Relaxed surfaces of Ta9Cr3S16 (P-3m1)

Miller indices refer to the conventional cell with roughly a = 6.6 Å, c = 12.4 Å. A slab's termination, or an adsorbate's site, needn't be the most stable one. Unless it was free, the lattice is the bulk crystal's, which may come from another functional.

A (0001) slab (6 Cr, 32 S and 18 Ta atoms, net moment 2.8 μB), relaxed in r2SCAN:
56
Lattice="6.668 0 0 -0.0023 11.5479 0 0 0 27.5432" pbc="T T F"
Ta -0.002 11.538 7.65
S 1.673 0.972 9.042
S 4.999 0.977 9.034
S 1.68 6.718 9.044
S 4.995 6.72 9.047
S 0.005 9.601 9.039
S 3.338 9.613 9.042
S 0.004 3.856 9.068
S 3.336 3.872 9.054
Ta 1.692 2.897 10.597
Ta 4.984 2.897 10.592
Ta 0.004 5.806 10.593
Ta 3.336 5.778 10.623
Ta 1.676 8.63 10.585
Ta 5.002 8.634 10.589
Ta 3.34 11.53 10.586
Ta -0.001 11.536 10.664
S 1.675 0.952 12.195
S 5.005 0.957 12.198
S 0 3.851 12.18
S 3.342 3.869 12.217
S 1.688 6.724 12.212
S 4.992 6.726 12.211
S 0.01 9.614 12.195
S 3.335 9.621 12.183
Cr 1.733 2.848 13.772
Cr 5.067 2.848 13.772
Cr 0.061 5.739 13.763
Cr 1.732 8.622 13.772
Cr 5.066 8.622 13.772
Cr 3.404 11.506 13.78
S 0.124 1.828 15.326
S 1.791 4.745 15.348
S 5.13 4.739 15.345
S 3.455 7.631 15.348
S 1.777 10.52 15.332
S 5.14 10.518 15.332
S 3.466 1.846 15.363
S 0.13 7.623 15.36
Ta 1.775 2.8 16.946
Ta 3.465 5.709 16.879
Ta 0.129 11.467 16.92
Ta 5.151 2.799 16.952
Ta 0.124 5.714 16.957
Ta 1.788 8.615 16.958
Ta 5.13 8.611 16.954
Ta 3.46 11.438 16.951
S 0.13 1.824 18.49
S 3.463 1.84 18.476
S 1.794 4.725 18.501
S 5.136 4.719 18.509
S 0.126 7.632 18.501
S 3.459 7.643 18.504
S 1.785 10.527 18.499
S 5.137 10.524 18.496
Ta 3.466 5.707 19.893

A (0001) slab (3 Cr, 16 S and 9 Ta atoms, net moment 0.8 μB), relaxed in r2SCAN with the first 15 atoms held:
28
Lattice="6.6668 0 0 -3.3334 5.775 0 0 0 25.971" pbc="T T F"
Ta 0 0.001 10.631
Ta -1.661 2.894 10.571
Ta 1.661 2.894 10.571
Ta 0 5.768 10.576
S 1.659 0.966 12.182
S 5.008 0.966 12.182
S 0 3.85 12.174
S 3.333 3.857 12.183
Cr 3.333 0.077 13.772
Cr -1.667 2.965 13.772
Cr 1.667 2.965 13.772
S 0 2.072 15.36
S 3.333 2.08 15.369
S -1.675 4.963 15.362
S 1.675 4.963 15.362
Ta 3.333 5.766 7.568
S 1.667 0.966 9.016
S 5 0.966 9.016
S 3.333 3.843 9.011
S 0 3.851 9.021
Ta 0 0.156 16.933
Ta 3.333 0.118 16.963
Ta -1.639 3.057 16.968
Ta 1.639 3.057 16.968
S 0 2.069 18.5
S 3.333 2.078 18.468
S -1.673 4.972 18.5
S 1.673 4.972 18.5

A (10-12) slab (9 Cr, 48 S and 27 Ta atoms, net moment 8.8 μB), relaxed in r2SCAN with the first 42 atoms held:
84
Lattice="6.668 0 0 0.1362 17.1755 0 0 0 28.3503" pbc="T T F"
S 0.134 11.821 11.7
S 3.469 11.824 11.701
S 1.808 16.103 11.709
S 5.135 16.105 11.704
Cr 0.066 0.772 12.05
Ta 0.134 9.359 12.05
Ta 1.81 13.609 12.038
Ta 5.129 13.612 12.044
Ta 1.807 5.106 12.056
Ta 5.125 5.109 12.061
S 1.801 2.613 12.396
S 5.128 2.616 12.391
S 0.133 6.898 12.4
S 3.467 6.895 12.399
S 1.8 9.868 13.824
S 5.136 9.866 13.822
S 0.142 14.142 13.84
S 3.468 14.139 13.831
Ta 3.466 3.109 14.147
Ta 0.13 3.148 14.194
Ta 0.135 11.701 14.203
Ta 3.471 11.662 14.156
Cr 1.868 15.993 14.175
Cr 5.202 15.993 14.175
S 0.133 0.671 14.52
S 3.459 0.669 14.511
S 1.801 4.942 14.526
S 5.133 4.945 14.528
S 0.134 7.916 15.951
S 3.467 7.913 15.951
S 1.8 12.197 15.954
S 5.141 12.195 15.959
Ta 1.79 1.201 16.312
Ta 5.14 1.198 16.307
Ta 3.467 5.451 16.3
Ta 1.794 9.704 16.294
Ta 5.143 9.701 16.289
Cr 3.535 14.039 16.3
S 0.132 2.986 16.649
S 3.466 2.99 16.65
S 1.929 15.883 16.641
S 5.27 15.881 16.646
S 3.238 17.122 5.903
S 0.147 15.673 7.294
Ta 2.713 15.136 7.572
Ta 4.725 16.918 7.806
Ta 1.739 0.276 7.882
S 6.518 0.888 9.424
S 1.787 13.734 9.498
S 3.35 0.953 9.565
S 5.131 13.76 9.569
Cr 1.651 2.697 9.947
Cr 5.024 2.787 9.897
Ta 6.771 15.543 9.908
Ta 3.49 15.571 10.036
S 0.102 4.58 10.145
S 3.442 4.642 10.14
Ta 0.117 6.988 10.057
Ta 3.476 7.074 10.135
S 1.745 8.786 10.113
S 5.178 8.806 10.13
S 5.108 5.969 18.048
S 0.131 10.226 18.044
S 1.849 5.965 18.062
S 3.478 10.225 18.109
Ta 0.144 7.784 18.389
Cr 5.127 12.015 18.432
Ta 0.258 16.331 18.408
Ta 3.595 16.391 18.426
Ta 3.483 7.82 18.463
Cr 1.864 11.969 18.455
S 0.224 13.841 18.469
S 3.576 13.887 18.648
S 1.784 0.962 18.795
S 5.136 0.965 18.792
S 1.747 8.27 20.195
S 5.235 8.282 20.199
Ta 1.801 14.278 20.263
Ta 5.345 14.286 20.279
Cr 0.22 10.196 20.528
S 5.248 11.941 20.804
S 1.865 11.956 20.85
S 0.248 16.002 20.946
S 3.574 15.859 20.971

A (10-13) slab (12 Cr, 64 S and 36 Ta atoms, net moment 12.2 μB), relaxed in r2SCAN with the first 39 atoms held:
112
Lattice="6.668 0 0 -3.1966 21.5077 0 0 0 28.3331" pbc="T T F"
Ta -1.539 11.665 11.678
Ta 1.81 11.663 11.673
S -1.533 14.176 11.838
S 1.808 14.173 11.843
S 1.801 2.676 12.399
S 5.133 2.678 12.401
Cr 0.202 15.913 12.541
S 1.8 7.643 12.684
S 5.136 7.641 12.681
S -1.404 17.654 13.24
S 1.937 17.65 13.244
Ta 3.471 9.336 13.364
Ta 0.135 9.365 13.417
Ta -1.406 20.163 13.41
Ta 1.943 20.161 13.404
S 0.142 11.829 13.544
S 3.468 11.829 13.534
S 0.132 0.339 14.093
S 3.466 0.342 14.095
Ta 3.467 2.824 14.238
Cr -1.466 13.578 14.238
Cr 1.868 13.578 14.238
S 0.134 5.309 14.383
S 3.467 5.306 14.382
S 0.269 15.327 14.942
S 3.595 15.326 14.933
Ta 1.794 6.994 15.073
Ta 5.143 6.992 15.067
Ta 0.266 17.819 15.113
Ta 3.602 17.79 15.059
S 1.8 9.505 15.232
S 5.141 9.502 15.237
S -1.399 19.514 15.795
S 1.937 19.512 15.793
Cr 3.535 11.242 15.935
S 1.8 2.97 16.076
S 5.133 2.972 16.078
S -1.398 12.979 16.639
S 1.929 12.983 16.634
S 3.513 16.083 6.471
S 0.137 14.868 7.534
Cr 1.605 1.466 7.577
Cr 5.193 1.501 7.564
Ta 4.426 14.179 7.586
S 3.439 3.22 8.058
S 0.108 3.257 8.051
Ta 2.146 16.294 8.511
Ta -1.623 16.489 8.536
S 1.971 18.74 8.465
S -1.419 18.971 8.525
Ta 0.13 5.593 8.569
Ta 3.434 5.607 8.656
S 1.777 7.342 8.925
S 5.128 7.318 8.93
Cr 3.535 20.482 9.004
S -1.511 12.341 9.201
S 1.822 12.385 9.261
S 1.779 0.781 9.847
S 5.14 0.781 9.85
Ta 1.78 3.31 10.011
Ta 5.123 3.312 10.011
Ta 0.166 14.035 9.987
Ta 3.481 14.054 10.072
S 0.233 16.538 10.204
S 3.563 16.53 10.441
Ta 0.125 7.519 10.816
Cr 1.868 18.337 10.819
Cr -1.334 18.366 10.815
S 3.45 4.95 10.859
S 0.117 4.97 10.856
S 0.136 9.984 10.978
S 3.47 9.984 10.987
S 0.272 20.019 11.545
S 3.607 20.001 11.545
Ta 0.132 0.975 11.724
Ta 3.462 0.953 11.664
Ta 0.131 4.657 16.766
Ta 3.471 4.683 16.839
Ta -1.398 15.456 16.821
Ta 1.93 15.462 16.828
S 0.127 7.133 16.918
S 3.474 7.126 16.95
S 3.445 0.659 17.512
S 0.262 17.145 17.493
S 3.608 17.152 17.505
S 0.115 0.654 17.555
Cr 1.859 8.77 17.648
Cr 5.128 8.817 17.632
Ta 3.626 19.618 17.669
S 0.225 10.606 18.031
S 3.574 10.608 18.205
Ta 5.12 2.292 18.443
Ta 1.769 2.28 18.463
Ta 0.256 13.058 18.458
Ta 3.595 13.105 18.486
S 1.78 4.787 18.665
S 5.163 4.798 18.673
S -1.398 14.748 19.207
S 1.921 14.744 19.207
Cr 0.22 6.652 19.384
S 1.888 19.7 19.466
S -1.504 19.876 19.722
Ta 0.311 21.493 19.688
Ta 6.587 0.057 19.833
S 5.239 8.277 19.95
Ta -1.332 10.689 19.887
Ta 1.808 10.684 19.872
S 1.871 8.286 20.01
S 3.448 2.272 20.322
S 0.105 2.378 20.327
S 3.574 12.099 20.878
S 0.247 12.229 20.884

A (01-13) slab (12 Cr, 64 S and 36 Ta atoms, net moment 8.7 μB), relaxed in r2SCAN with the first 41 atoms held:
112
Lattice="6.668 0 0 -3.2036 21.3829 0 0 0 28.386" pbc="T T F"
Ta 0.131 14.846 11.723
Ta 3.463 14.888 11.679
S 1.666 1.707 11.869
S 5.002 1.705 11.872
S -1.535 13.16 12.409
S 1.792 13.155 12.407
Ta 0 0 12.571
Cr -1.602 10.691 12.571
Cr 1.732 10.691 12.571
S 1.672 8.228 12.735
S 4.999 8.223 12.733
S -1.537 19.678 13.27
S 1.799 19.676 13.273
Ta 3.334 6.537 13.419
Ta -1.545 17.208 13.38
Ta 1.804 17.203 13.383
Ta 0.002 6.495 13.463
S 0 4.037 13.574
S 3.333 4.037 13.577
S 0.124 15.477 14.108
S 3.466 15.485 14.105
Cr 3.399 13.02 14.278
S 0.005 10.563 14.448
S 3.332 10.554 14.451
S -0.001 0.62 14.979
S 3.333 0.619 14.982
Ta 0.128 19.545 15.093
Ta 3.464 19.502 15.137
Ta 1.674 8.832 15.177
Ta 4.993 8.836 15.173
S 1.667 6.362 15.286
S 4.999 6.363 15.283
S -1.543 17.811 15.821
S 1.798 17.816 15.823
Ta 3.333 4.657 15.985
Cr -1.603 15.348 15.985
Cr 1.731 15.348 15.985
S -1.663 12.885 16.149
S 1.664 12.88 16.147
S 1.667 2.95 16.687
S 4.999 2.951 16.684
S 0.014 0.72 7.634
S 3.346 0.91 7.599
Cr 3.339 3.437 7.6
S 1.881 8.243 7.645
S 0.14 12.381 8.124
S 3.482 12.351 8.102
S 1.851 18.352 8.109
S -1.499 18.316 8.225
Ta 0.469 10.01 8.577
Ta 3.233 10.019 8.63
Ta -1.393 20.716 8.656
Ta 1.679 20.714 8.655
S 5.191 8.364 8.847
Cr 4.959 5.943 9.124
Cr 1.811 6.176 9.059
Ta 0.218 17.085 9.201
S 1.632 3.48 9.288
S 5.041 3.461 9.295
S -1.502 15.001 9.822
S 1.768 15.006 9.8
Ta 0.009 1.716 9.986
Ta -1.535 12.481 9.979
Ta 1.811 12.476 9.972
Ta 3.333 1.741 10.056
S 3.477 20.587 10.31
S 0.143 20.694 10.496
S 3.443 10.749 10.831
S 0.131 10.807 10.789
Cr -0.061 8.356 10.892
S 0.019 5.899 10.973
S 3.335 5.882 11.025
S 3.466 17.337 11.565
S 0.122 17.355 11.578
Ta 1.661 4.173 11.737
Ta 5.018 4.171 11.748
Ta 1.675 0.498 16.819
Ta 4.986 0.503 16.814
Ta 0.001 11.184 16.869
Ta 3.331 11.16 16.913
S 0 8.677 16.977
S 3.332 8.704 16.992
S 0.131 20.163 17.544
S 3.459 20.161 17.531
Cr 0.19 17.728 17.698
S -0.001 15.246 17.787
S 3.353 15.272 17.758
S -0.007 5.348 18.077
S 3.326 5.44 18.226
Ta -0.002 2.902 18.531
Ta 3.331 2.902 18.565
Ta -1.669 13.532 18.607
Ta 1.661 13.532 18.596
S -1.64 11.008 18.765
S 1.634 11.009 18.758
S 1.665 1.181 19.273
S 5 1.191 19.281
Ta -0.038 8.929 19.361
Cr -1.542 19.97 19.357
Cr 1.793 20.061 19.364
Ta 1.571 5.356 19.89
Ta 5.085 5.358 19.889
S 1.623 17.654 19.894
Ta -0.072 15.873 20.036
Ta 3.369 15.9 19.973
S -1.675 17.684 20.263
S 1.663 7.728 20.403
S 4.958 7.716 20.445
S 0.001 13.5 20.456
S 3.326 13.553 20.46
S -0.008 3.839 20.922
S 3.327 3.947 20.91
